Relaxed structures from a DFT study of these cases:
- methoxo(methyl)bis(methylcyclopentadienyl)hafnium adsorbed on a full inhibitor layer of 3-hexyne (bound by hexyne → C6H9* + ½ H2; 3.2 per nm²) on bare Ru(0001)
- the reaction Hf(MeCp)2Me(OMe) → C14H19HfO* + H* (by C-H scission; Hf(MeCp)2Me(OMe) = methoxo(methyl)bis(methylcyclopentadienyl)hafnium) at a full inhibitor layer of 3-hexyne (bound by hexyne → C6H9* + ½ H2; 3.2 per nm²) on bare Ru(0001)
- the reaction Hf(MeCp)2Me(OMe) → Hf(MeCp)2(OMe)* + Me* (Hf(MeCp)2Me(OMe) = methoxo(methyl)bis(methylcyclopentadienyl)hafnium) at a full inhibitor layer of 3-hexyne (bound by hexyne → C6H9* + ½ H2; 3.2 per nm²) on bare Ru(0001)
- methoxo(methyl)bis(methylcyclopentadienyl)hafnium adsorbed on a full inhibitor layer of 3-hexyne (bound by hexyne → C6H9* + ½ H2; 3.2 per nm²), less one molecule per cell, on bare Ru(0001)
- the reaction Hf(MeCp)2Me(OMe) → C14H19HfO* + H* (by C-H scission; Hf(MeCp)2Me(OMe) = methoxo(methyl)bis(methylcyclopentadienyl)hafnium) at a full inhibitor layer of 3-hexyne (bound by hexyne → C6H9* + ½ H2; 3.2 per nm²), less one molecule per cell, on bare Ru(0001)
- the reaction Hf(MeCp)2Me(OMe) → Hf(MeCp)2(OMe)* + Me* (Hf(MeCp)2Me(OMe) = methoxo(methyl)bis(methylcyclopentadienyl)hafnium) at a full inhibitor layer of 3-hexyne (bound by hexyne → C6H9* + ½ H2; 3.2 per nm²), less one molecule per cell, on bare Ru(0001)

They can include metastable forms and reference structures, such as a clean host or a free molecule. Learned potentials proposed many of the starting structures, and made any amorphous part.

A slab (C44H65HfORu100), relaxed in r2SCAN+rVV10 with the first 50 atoms held:
211
Lattice="13.485 0 0 -6.7425 11.6784 0 0 0 32.5" pbc="T T F"
Ru 0 1.557 6
Ru 2.697 1.557 6
Ru 5.394 1.557 6
Ru 8.091 1.557 6
Ru 10.788 1.557 6
Ru -1.349 3.893 6
Ru 1.348 3.893 6
Ru 4.045 3.893 6
Ru 6.742 3.893 6
Ru 9.439 3.893 6
Ru -2.697 6.229 6
Ru 0 6.229 6
Ru 2.697 6.229 6
Ru 5.394 6.229 6
Ru 8.091 6.229 6
Ru -4.046 8.564 6
Ru -1.349 8.564 6
Ru 1.348 8.564 6
Ru 4.045 8.564 6
Ru 6.742 8.564 6
Ru -5.394 10.9 6
Ru -2.697 10.9 6
Ru 0 10.9 6
Ru 2.697 10.9 6
Ru 5.394 10.9 6
Ru 1.348 0.779 8.126
Ru 4.045 0.779 8.126
Ru 6.742 0.779 8.126
Ru 9.439 0.779 8.126
Ru 12.136 0.779 8.126
Ru 0 3.114 8.126
Ru 2.697 3.114 8.126
Ru 5.394 3.114 8.126
Ru 8.091 3.114 8.126
Ru 10.788 3.114 8.126
Ru -1.349 5.45 8.126
Ru 1.348 5.45 8.126
Ru 4.045 5.45 8.126
Ru 6.742 5.45 8.126
Ru 9.439 5.45 8.126
Ru -2.697 7.786 8.126
Ru 0 7.786 8.126
Ru 2.697 7.786 8.126
Ru 5.394 7.786 8.126
Ru 8.091 7.786 8.126
Ru -4.046 10.121 8.126
Ru -1.349 10.121 8.126
Ru 1.348 10.121 8.126
Ru 4.045 10.121 8.126
Ru 6.742 10.121 8.126
Ru -0.023 1.556 10.248
Ru 8.1 1.556 10.25
Ru 10.777 1.563 10.213
Ru -1.349 3.886 10.232
Ru 1.346 3.894 10.202
Ru 4.045 3.877 10.23
Ru 9.43 3.914 10.214
Ru -2.689 6.232 10.249
Ru 0.004 6.239 10.242
Ru 2.705 6.207 10.236
Ru -4.045 8.563 10.216
Ru -1.332 8.567 10.235
Ru 1.362 8.565 10.234
Ru 4.047 8.558 10.236
Ru 6.742 8.563 10.248
Ru -5.381 10.875 10.239
Ru 0.013 10.9 10.231
Ru 2.709 1.569 10.262
Ru 5.41 1.571 10.254
Ru 6.73 3.875 10.256
Ru 5.386 6.209 10.272
Ru 8.104 6.249 10.279
Ru -2.707 10.893 10.254
Ru 2.699 10.924 10.255
Ru 5.384 10.915 10.261
Ru 4.029 0.749 12.279
Ru 1.37 0.754 12.279
Ru 2.698 3.081 12.335
Ru 8.086 3.127 12.33
Ru 10.737 3.188 12.334
Ru 1.342 5.437 12.258
Ru -1.304 5.469 12.278
Ru 6.757 5.482 12.295
Ru 9.467 5.502 12.348
Ru -2.582 7.745 12.339
Ru 2.689 7.713 12.34
Ru 0.016 7.777 12.348
Ru 5.449 7.764 12.29
Ru -1.331 10.126 12.255
Ru 6.729 10.125 12.289
Ru 6.782 0.715 12.381
Ru 9.498 0.821 12.357
Ru 0.042 3.151 12.355
Ru 4.051 5.504 12.398
Ru 8.046 7.747 12.392
Ru -4.015 10.132 12.379
Ru 1.323 10.13 12.352
Ru 4.042 10.095 12.396
Ru 12.184 0.712 12.481
Ru 5.426 3.104 12.716
C -1.433 2.543 13.79
C -3.879 8.498 13.792
C 2.674 9.183 13.807
C 10.889 1.746 13.91
C -3.973 7.092 13.912
C 1.382 8.596 13.899
C 4.276 4.196 14.046
C 6.683 11.616 14.025
C 6.471 1.938 14.07
C 3.591 2.989 14.123
C 7.137 3.147 14.137
H 0.942 0.43 14.229
H 6.88 10.506 14.184
C -0.33 3.14 14.483
C -3.724 9.731 14.519
C 3.725 9.817 14.541
H 5.277 0.253 14.574
C 6.284 0.665 14.613
C 4.383 5.482 14.603
H -1.23 5.099 14.669
H 5.384 5.891 14.736
H -2.683 9.979 14.721
H 5.114 8.174 14.847
H 12.821 0.185 14.905
H -1.224 7.886 14.919
H 2.87 1.216 15.032
H 0.315 2.442 15.017
H 3.423 10.754 14.999
H 0.486 5.048 15.077
H 7.263 5.03 15.114
H 9.607 5.312 15.076
H 9.193 1.462 15.151
C -0.45 4.488 15.151
C 9.669 6.388 15.244
C 10.27 1.552 15.28
C 3.401 2.122 15.339
C 0.869 8.259 15.295
H -0.851 9.558 15.303
C 7.334 3.971 15.374
C 4.727 9.058 15.372
H 1.107 11.043 15.365
H 2.418 5.459 15.45
H 3.212 7.033 15.514
H 1.066 7.199 15.473
C -0.601 8.527 15.549
C 3.373 5.962 15.602
H -2.798 6.578 15.605
H 5.582 9.691 15.623
C 7.14 0.112 15.728
H 10.608 0.599 15.705
H 4.377 1.791 15.708
H 8.376 3.828 15.676
H 7.921 9.591 15.655
C -4.593 10.088 15.699
H 10.486 3.641 15.828
H -4.759 11.163 15.796
H 7.669 6.955 15.879
H 1.476 8.809 16.023
H 7.708 0.9 16.223
H 1.751 3.288 16.173
H -0.715 4.411 16.215
C 10.583 2.657 16.286
H 5.386 3.842 16.324
C 8.663 6.81 16.311
H 4.292 8.725 16.327
C 2.661 2.79 16.501
H -0.226 11.315 16.49
C 6.432 3.656 16.562
H 3.705 5.756 16.63
H -0.851 8.351 16.601
H -4.096 9.77 16.625
H 11.601 2.576 16.667
H 8.958 7.748 16.779
H 6.525 2.613 16.873
H 12.712 0.567 17.034
H 3.287 3.537 16.991
H 9.894 2.609 17.135
H 8.59 6.05 17.094
H 2.291 10.441 17.132
H 2.389 2.038 17.247
H 6.701 4.285 17.416
H 5.67 7.035 17.557
H 2.68 7.694 17.852
H 7.506 10.205 17.879
C 12.869 0.273 18.061
C 2.419 10.499 18.202
H 7.038 7.816 18.367
H 9.371 1.013 18.546
C 6.008 7.467 18.507
C 6.981 10.905 18.512
H 1.093 7.757 18.613
C 2.155 7.968 18.768
O 5.164 8.504 18.896
C 9.309 0.018 18.957
C 2.364 9.404 19.114
C 12.361 0.928 19.213
H 11.695 1.776 19.216
Hf 4.657 10.341 19.167
H 6.008 6.672 19.261
H 2.518 7.318 19.565
C 6.979 10.886 19.921
H 7.942 9.004 20.295
C 2.672 11.349 20.317
C 12.85 0.244 20.36
C 2.56 9.934 20.414
C -5.738 9.952 20.797
H 9.568 0.352 21.14
H -4.772 10.388 21.064
H 2.585 9.357 21.328
H 12.658 0.508 21.39
H 7.211 9.742 21.724

A slab (C30H45Ru100), relaxed in r2SCAN+rVV10 with the first 50 atoms held:
175
Lattice="13.485 0 0 -6.7425 11.6784 0 0 0 25" pbc="T T F"
Ru 0 1.557 6
Ru 2.697 1.557 6
Ru 5.394 1.557 6
Ru 8.091 1.557 6
Ru 10.788 1.557 6
Ru -1.349 3.893 6
Ru 1.348 3.893 6
Ru 4.045 3.893 6
Ru 6.742 3.893 6
Ru 9.439 3.893 6
Ru -2.697 6.229 6
Ru 0 6.229 6
Ru 2.697 6.229 6
Ru 5.394 6.229 6
Ru 8.091 6.229 6
Ru -4.046 8.564 6
Ru -1.349 8.564 6
Ru 1.348 8.564 6
Ru 4.045 8.564 6
Ru 6.742 8.564 6
Ru -5.394 10.9 6
Ru -2.697 10.9 6
Ru 0 10.9 6
Ru 2.697 10.9 6
Ru 5.394 10.9 6
Ru 1.348 0.779 8.126
Ru 4.045 0.779 8.126
Ru 6.742 0.779 8.126
Ru 9.439 0.779 8.126
Ru 12.136 0.779 8.126
Ru 0 3.114 8.126
Ru 2.697 3.114 8.126
Ru 5.394 3.114 8.126
Ru 8.091 3.114 8.126
Ru 10.788 3.114 8.126
Ru -1.349 5.45 8.126
Ru 1.348 5.45 8.126
Ru 4.045 5.45 8.126
Ru 6.742 5.45 8.126
Ru 9.439 5.45 8.126
Ru -2.697 7.786 8.126
Ru 0 7.786 8.126
Ru 2.697 7.786 8.126
Ru 5.394 7.786 8.126
Ru 8.091 7.786 8.126
Ru -4.046 10.121 8.126
Ru -1.349 10.121 8.126
Ru 1.348 10.121 8.126
Ru 4.045 10.121 8.126
Ru 6.742 10.121 8.126
Ru -0.008 1.549 10.238
Ru 2.703 1.567 10.249
Ru 8.093 1.561 10.249
Ru 10.792 1.562 10.235
Ru -1.354 3.889 10.232
Ru 1.343 3.898 10.203
Ru 4.045 3.877 10.228
Ru 9.439 3.908 10.232
Ru 0.001 6.239 10.245
Ru 2.7 6.207 10.234
Ru -4.045 8.559 10.213
Ru -1.34 8.57 10.236
Ru 1.357 8.566 10.235
Ru 4.04 8.56 10.234
Ru -2.702 10.895 10.248
Ru 0.009 10.904 10.232
Ru 5.408 1.572 10.252
Ru 6.729 3.876 10.256
Ru -2.694 6.24 10.262
Ru 5.384 6.209 10.267
Ru 8.099 6.237 10.27
Ru 6.74 8.574 10.251
Ru -5.389 10.881 10.251
Ru 2.697 10.916 10.25
Ru 5.394 10.901 10.254
Ru 1.363 0.754 12.272
Ru 4.008 0.751 12.277
Ru 9.476 0.821 12.343
Ru 2.692 3.078 12.33
Ru 8.074 3.128 12.333
Ru 1.334 5.442 12.263
Ru -1.312 5.469 12.284
Ru 6.749 5.484 12.295
Ru 2.671 7.717 12.347
Ru -2.613 7.756 12.348
Ru 0.002 7.776 12.347
Ru 5.441 7.779 12.287
Ru -1.344 10.126 12.263
Ru 1.309 10.134 12.343
Ru 6.725 10.151 12.291
Ru 6.776 0.727 12.383
Ru 12.135 0.75 12.389
Ru 0.037 3.126 12.35
Ru 10.749 3.178 12.353
Ru 4.046 5.513 12.389
Ru 9.47 5.517 12.362
Ru 8.008 7.753 12.384
Ru -4.034 10.141 12.365
Ru 4.052 10.118 12.386
Ru 5.413 3.112 12.722
C -1.319 2.395 13.82
C -4.07 8.508 13.781
C 2.665 9.162 13.802
C 10.933 1.739 13.923
C -3.964 7.099 13.915
C 1.349 8.635 13.897
C 4.262 4.226 14.049
C 6.457 1.955 14.079
C 3.571 3.024 14.126
C 7.128 3.164 14.141
C -0.241 3.056 14.49
C -4.047 9.761 14.499
C 3.671 9.863 14.529
H 5.283 0.256 14.575
C 6.282 0.686 14.631
C 4.373 5.521 14.59
H -1.268 4.939 14.746
H 5.375 5.923 14.73
H 7.316 9.85 14.762
H -1.29 7.945 14.913
H 5.195 8.358 14.902
H 0.481 2.391 14.962
H -3.104 9.995 14.994
H 3.292 10.781 14.962
H 2.756 1.299 15.052
H 9.222 1.402 15.134
H 0.464 5.01 15.071
H 7.299 5.05 15.116
H -0.933 9.652 15.1
C -0.425 4.384 15.183
H 9.576 5.37 15.165
C -5.266 10.245 15.243
H -5.342 11.335 15.237
C 10.297 1.506 15.274
C 3.359 2.165 15.344
C 9.664 6.451 15.277
C 0.796 8.366 15.293
C 7.341 3.988 15.375
H 2.394 5.548 15.406
H 3.213 7.109 15.447
C 4.701 9.199 15.403
H 1.106 11.08 15.427
H 0.98 7.315 15.531
C -0.684 8.657 15.477
C 3.354 6.038 15.564
H -2.796 6.631 15.62
H 10.659 0.553 15.669
H 4.322 1.764 15.676
H 8.378 3.815 15.678
H 5.471 9.921 15.678
C 7.132 0.154 15.761
H 10.46 3.581 15.908
H 7.668 7.035 15.912
H 1.385 8.953 16.009
H 7.691 0.954 16.245
H 1.801 3.403 16.246
C 10.591 2.579 16.318
H 5.388 3.901 16.313
H -0.628 4.275 16.257
C 8.679 6.964 16.323
H 4.255 8.823 16.334
H -5.278 9.917 16.291
C 2.709 2.877 16.532
H -0.961 8.605 16.535
H -0.246 11.368 16.52
C 6.427 3.695 16.559
H 3.669 5.854 16.599
H 11.616 2.498 16.678
H -4.523 7.958 16.669
H 6.497 2.652 16.873
H 3.387 3.605 16.977
H 9.922 2.464 17.176
H 8.654 6.297 17.188
H 2.453 2.146 17.302
H 6.704 4.322 17.41

A slab (C44H65HfORu100, net moment 0.9 μB), relaxed in r2SCAN+rVV10 with the first 50 atoms held:
211
Lattice="13.485 0 0 -6.7425 11.6784 0 0 0 32.5" pbc="T T F"
Ru 0 1.557 6
Ru 2.697 1.557 6
Ru 5.394 1.557 6
Ru 8.091 1.557 6
Ru 10.788 1.557 6
Ru -1.349 3.893 6
Ru 1.348 3.893 6
Ru 4.045 3.893 6
Ru 6.742 3.893 6
Ru 9.439 3.893 6
Ru -2.697 6.229 6
Ru 0 6.229 6
Ru 2.697 6.229 6
Ru 5.394 6.229 6
Ru 8.091 6.229 6
Ru -4.046 8.564 6
Ru -1.349 8.564 6
Ru 1.348 8.564 6
Ru 4.045 8.564 6
Ru 6.742 8.564 6
Ru -5.394 10.9 6
Ru -2.697 10.9 6
Ru 0 10.9 6
Ru 2.697 10.9 6
Ru 5.394 10.9 6
Ru 1.348 0.779 8.126
Ru 4.045 0.779 8.126
Ru 6.742 0.779 8.126
Ru 9.439 0.779 8.126
Ru 12.136 0.779 8.126
Ru 0 3.114 8.126
Ru 2.697 3.114 8.126
Ru 5.394 3.114 8.126
Ru 8.091 3.114 8.126
Ru 10.788 3.114 8.126
Ru -1.349 5.45 8.126
Ru 1.348 5.45 8.126
Ru 4.045 5.45 8.126
Ru 6.742 5.45 8.126
Ru 9.439 5.45 8.126
Ru -2.697 7.786 8.126
Ru 0 7.786 8.126
Ru 2.697 7.786 8.126
Ru 5.394 7.786 8.126
Ru 8.091 7.786 8.126
Ru -4.046 10.121 8.126
Ru -1.349 10.121 8.126
Ru 1.348 10.121 8.126
Ru 4.045 10.121 8.126
Ru 6.742 10.121 8.126
Ru -0.023 1.556 10.247
Ru 10.777 1.563 10.212
Ru -1.349 3.886 10.232
Ru 1.346 3.894 10.203
Ru 4.044 3.877 10.23
Ru 9.43 3.915 10.213
Ru -2.689 6.232 10.25
Ru 0.004 6.24 10.242
Ru 2.705 6.206 10.236
Ru -4.045 8.563 10.217
Ru -1.332 8.567 10.234
Ru 1.361 8.565 10.234
Ru 4.047 8.558 10.236
Ru 6.742 8.563 10.249
Ru -5.381 10.874 10.239
Ru 0.013 10.9 10.232
Ru 2.709 1.569 10.262
Ru 5.41 1.571 10.254
Ru 8.1 1.556 10.25
Ru 6.73 3.875 10.256
Ru 5.386 6.209 10.273
Ru 8.104 6.248 10.279
Ru -2.706 10.894 10.254
Ru 2.699 10.924 10.255
Ru 5.384 10.916 10.261
Ru 4.029 0.749 12.28
Ru 1.369 0.753 12.279
Ru 2.698 3.081 12.335
Ru 8.085 3.127 12.331
Ru 10.737 3.185 12.332
Ru 1.342 5.437 12.259
Ru -1.304 5.468 12.278
Ru 6.757 5.481 12.295
Ru 9.466 5.503 12.35
Ru -2.582 7.745 12.339
Ru 2.688 7.713 12.339
Ru 0.016 7.778 12.348
Ru 5.448 7.764 12.29
Ru -1.331 10.126 12.256
Ru 6.73 10.127 12.289
Ru 6.783 0.716 12.38
Ru 9.498 0.82 12.357
Ru 0.041 3.151 12.354
Ru 4.05 5.504 12.396
Ru 8.045 7.747 12.391
Ru -4.015 10.131 12.379
Ru 1.324 10.13 12.351
Ru 4.042 10.095 12.394
Ru 12.185 0.712 12.481
Ru 5.425 3.102 12.715
C -1.436 2.545 13.791
C -3.883 8.495 13.793
C 2.679 9.177 13.808
C 10.89 1.743 13.909
C -3.973 7.09 13.912
C 1.383 8.6 13.9
C 4.272 4.193 14.046
C 6.682 11.618 14.024
C 6.47 1.938 14.072
C 3.591 2.985 14.123
C 7.135 3.149 14.138
H 0.943 0.431 14.225
H 6.879 10.506 14.182
C -0.334 3.144 14.483
C -3.729 9.727 14.521
C 3.732 9.804 14.541
H 5.278 0.253 14.573
C 6.285 0.667 14.616
C 4.378 5.479 14.602
H -1.233 5.105 14.657
H 5.378 5.887 14.738
H -2.689 9.976 14.723
H 5.124 8.16 14.821
H 12.829 0.184 14.911
H -1.226 7.891 14.921
H 2.867 1.213 15.031
H 0.31 2.448 15.02
H 3.435 10.739 15.008
H 9.193 1.449 15.146
C -0.458 4.493 15.146
H 7.261 5.033 15.114
H 0.479 5.051 15.081
H 9.609 5.309 15.074
C 9.671 6.384 15.242
C 10.27 1.543 15.277
C 3.399 2.118 15.34
C 0.867 8.266 15.296
H -0.852 9.566 15.293
C 7.331 3.973 15.374
H 2.411 5.456 15.446
C 4.738 9.037 15.358
H 1.107 11.046 15.373
H 3.205 7.03 15.511
H 1.064 7.207 15.477
C -0.603 8.535 15.547
C 3.365 5.96 15.599
H -2.795 6.573 15.601
H 5.591 9.668 15.617
C 7.139 0.116 15.732
H 10.611 0.592 15.702
H 4.373 1.786 15.709
H 8.373 3.83 15.675
H 7.915 9.587 15.658
C -4.6 10.085 15.699
H 10.478 3.633 15.83
H -4.767 11.16 15.795
H 7.673 6.956 15.885
H 1.473 8.818 16.024
H 7.706 0.904 16.227
H 1.751 3.29 16.171
H -0.733 4.417 16.207
C 10.577 2.647 16.286
H 5.383 3.84 16.325
C 8.669 6.808 16.313
H 4.308 8.694 16.31
C 2.659 2.788 16.5
H -0.227 11.32 16.494
C 6.43 3.658 16.563
H 3.697 5.755 16.626
H -0.853 8.368 16.6
H -4.102 9.77 16.625
H 11.595 2.567 16.67
H 8.966 7.744 16.781
H 6.527 2.617 16.878
H 3.286 3.531 16.993
H 12.71 0.59 17.078
H 9.889 2.593 17.133
H 8.596 6.048 17.095
H 2.383 2.037 17.245
H 2.292 10.461 17.163
H 6.696 4.291 17.414
H 5.683 7.062 17.551
H 2.679 7.721 17.875
H 7.508 10.227 17.915
C 12.877 0.299 18.104
C 2.409 10.52 18.234
H 7.042 7.854 18.366
C 6.014 7.494 18.505
C 6.988 10.929 18.55
H 9.364 1.033 18.582
H 1.09 7.77 18.638
C 2.152 7.988 18.792
O 5.16 8.516 18.899
C 9.296 0.037 18.99
C 2.354 9.425 19.143
Hf 4.657 10.359 19.205
C 12.376 0.952 19.259
H 11.706 1.799 19.267
H 6.028 6.692 19.252
H 2.521 7.337 19.585
C 6.993 10.91 19.959
H 7.952 9.025 20.325
C 2.648 11.365 20.349
C 12.872 0.272 20.401
C 2.538 9.952 20.445
C -5.723 9.972 20.831
H -4.755 10.404 21.098
H 9.541 0.367 21.175
H 12.68 0.53 21.432
H 2.559 9.375 21.358
H 7.227 9.76 21.758

A slab (C38H56HfORu100), relaxed in r2SCAN+rVV10 with the first 50 atoms held:
196
Lattice="13.485 0 0 -6.7425 11.6784 0 0 0 30" pbc="T T F"
Ru 0 1.557 6
Ru 2.697 1.557 6
Ru 5.394 1.557 6
Ru 8.091 1.557 6
Ru 10.788 1.557 6
Ru -1.349 3.893 6
Ru 1.348 3.893 6
Ru 4.045 3.893 6
Ru 6.742 3.893 6
Ru 9.439 3.893 6
Ru -2.697 6.229 6
Ru 0 6.229 6
Ru 2.697 6.229 6
Ru 5.394 6.229 6
Ru 8.091 6.229 6
Ru -4.046 8.564 6
Ru -1.349 8.564 6
Ru 1.348 8.564 6
Ru 4.045 8.564 6
Ru 6.742 8.564 6
Ru -5.394 10.9 6
Ru -2.697 10.9 6
Ru 0 10.9 6
Ru 2.697 10.9 6
Ru 5.394 10.9 6
Ru 1.348 0.779 8.126
Ru 4.045 0.779 8.126
Ru 6.742 0.779 8.126
Ru 9.439 0.779 8.126
Ru 12.136 0.779 8.126
Ru 0 3.114 8.126
Ru 2.697 3.114 8.126
Ru 5.394 3.114 8.126
Ru 8.091 3.114 8.126
Ru 10.788 3.114 8.126
Ru -1.349 5.45 8.126
Ru 1.348 5.45 8.126
Ru 4.045 5.45 8.126
Ru 6.742 5.45 8.126
Ru 9.439 5.45 8.126
Ru -2.697 7.786 8.126
Ru 0 7.786 8.126
Ru 2.697 7.786 8.126
Ru 5.394 7.786 8.126
Ru 8.091 7.786 8.126
Ru -4.046 10.121 8.126
Ru -1.349 10.121 8.126
Ru 1.348 10.121 8.126
Ru 4.045 10.121 8.126
Ru 6.742 10.121 8.126
Ru 10.788 1.553 10.232
Ru -1.357 3.89 10.241
Ru 1.341 3.897 10.234
Ru 4.044 3.879 10.22
Ru 6.747 3.901 10.236
Ru 9.439 3.905 10.23
Ru 2.707 6.21 10.239
Ru -4.046 8.562 10.219
Ru -1.332 8.575 10.248
Ru 1.354 8.564 10.233
Ru 4.035 8.558 10.237
Ru 6.736 8.567 10.247
Ru -2.706 10.894 10.239
Ru -0.002 10.917 10.242
Ru 5.391 10.895 10.246
Ru -0.013 1.55 10.253
Ru 2.692 1.557 10.257
Ru 5.393 1.557 10.26
Ru 8.099 1.561 10.258
Ru -2.693 6.238 10.261
Ru -0.003 6.242 10.253
Ru 5.383 6.221 10.252
Ru 8.1 6.238 10.262
Ru -5.382 10.888 10.258
Ru 2.693 10.915 10.26
Ru 1.351 0.747 12.296
Ru 6.814 0.774 12.3
Ru 8.066 3.143 12.285
Ru 10.739 3.192 12.346
Ru -1.313 5.468 12.296
Ru 1.322 5.451 12.271
Ru 6.751 5.457 12.286
Ru 2.687 7.713 12.343
Ru 5.422 7.766 12.292
Ru 6.719 10.139 12.289
Ru -1.34 10.17 12.28
Ru 12.147 0.728 12.386
Ru 4.043 0.838 12.365
Ru 9.435 0.825 12.378
Ru 0.014 3.14 12.384
Ru 2.617 3.071 12.354
Ru 5.484 3.058 12.361
Ru 4.053 5.462 12.37
Ru 9.45 5.504 12.371
Ru -2.605 7.76 12.368
Ru -0.014 7.79 12.364
Ru 8.003 7.753 12.365
Ru -4.041 10.141 12.382
Ru 4.071 10.093 12.39
Ru 1.294 10.169 12.371
C 4.058 3.788 13.732
C 12.14 2.278 13.809
C -4.064 8.455 13.771
C 2.622 9.282 13.784
C 10.845 1.708 13.88
C 4.043 2.365 13.916
C -4.015 7.039 13.903
C 1.389 8.58 13.864
C -0.351 2.998 14.54
C 4.091 5.004 14.499
C -4.062 9.693 14.505
C 3.719 9.782 14.539
H -1.445 4.847 14.769
H 1.971 5.202 14.82
H 4.821 7.933 14.808
H 7.297 9.891 14.791
H 0.44 2.397 14.991
H 6.402 3.301 15.004
H 8.04 3.945 14.974
H 5.056 5.235 14.956
H -3.11 9.932 14.976
H 3.55 10.744 15.007
H -1.988 11.551 14.994
H -0.913 9.577 15.091
H 9.354 0.819 15.166
H 9.764 5.326 15.158
H 0.219 7.366 15.207
C 0.806 8.289 15.24
C 10.223 1.483 15.251
C -0.756 4.21 15.341
C 9.526 6.389 15.275
C -5.255 10.113 15.323
H 6.017 1.011 15.415
C 4.03 1.871 15.354
C 2.912 5.384 15.353
C 4.576 8.856 15.356
H -5.236 11.188 15.522
C 4.986 0.724 15.636
H 3.005 1.556 15.584
H 9.811 2.448 15.564
C 7.258 3.548 15.641
H 0.107 4.815 15.621
H 2.947 6.441 15.615
H 5.509 9.337 15.647
H 8.52 6.42 15.71
H -1.96 7.077 15.722
C -0.052 9.436 15.751
H 0.51 10.373 15.761
H 11.809 0.146 15.911
H 1.637 8.113 15.933
H 4.257 2.713 16.019
H 7.625 2.614 16.085
C -2.94 7.039 16.204
C 11.206 0.969 16.303
H -1.274 3.925 16.268
H 2.889 4.797 16.284
H 4.066 8.562 16.283
H -5.293 9.588 16.29
H 6.604 7.283 16.54
H -3.224 8.062 16.458
H 11.896 1.755 16.614
O 6.894 4.489 16.598
H 4.925 0.411 16.682
H -0.418 9.231 16.761
H -2.844 6.466 17.131
H 10.674 0.619 17.19
H 9.791 4.024 17.35
C 6.473 7.169 17.606
H 4.365 6.484 17.758
H 8.248 1.944 18.077
C 5.296 6.736 18.246
C 9.305 3.894 18.307
H 8.49 7.644 18.418
H 4.32 4.037 18.531
Hf 7.004 4.876 18.495
H 5.361 2.618 18.62
C 7.474 7.321 18.59
C 8.483 2.807 18.684
C 5.208 3.626 19.024
C 9.329 4.811 19.379
H 9.867 5.746 19.408
C 5.539 6.658 19.645
C 6.887 7.021 19.851
C 8.012 3.03 20
H 4.969 3.515 20.085
H 6.566 1.459 20.237
H 3.76 5.674 20.326
C 8.52 4.282 20.419
C 4.528 6.35 20.699
C 7.248 2.061 20.837
H 7.386 7.066 20.808
H 4.033 7.268 21.029
H 7.94 1.379 21.339
H 8.349 4.734 21.385
H 6.664 2.568 21.605
H 4.987 5.891 21.575
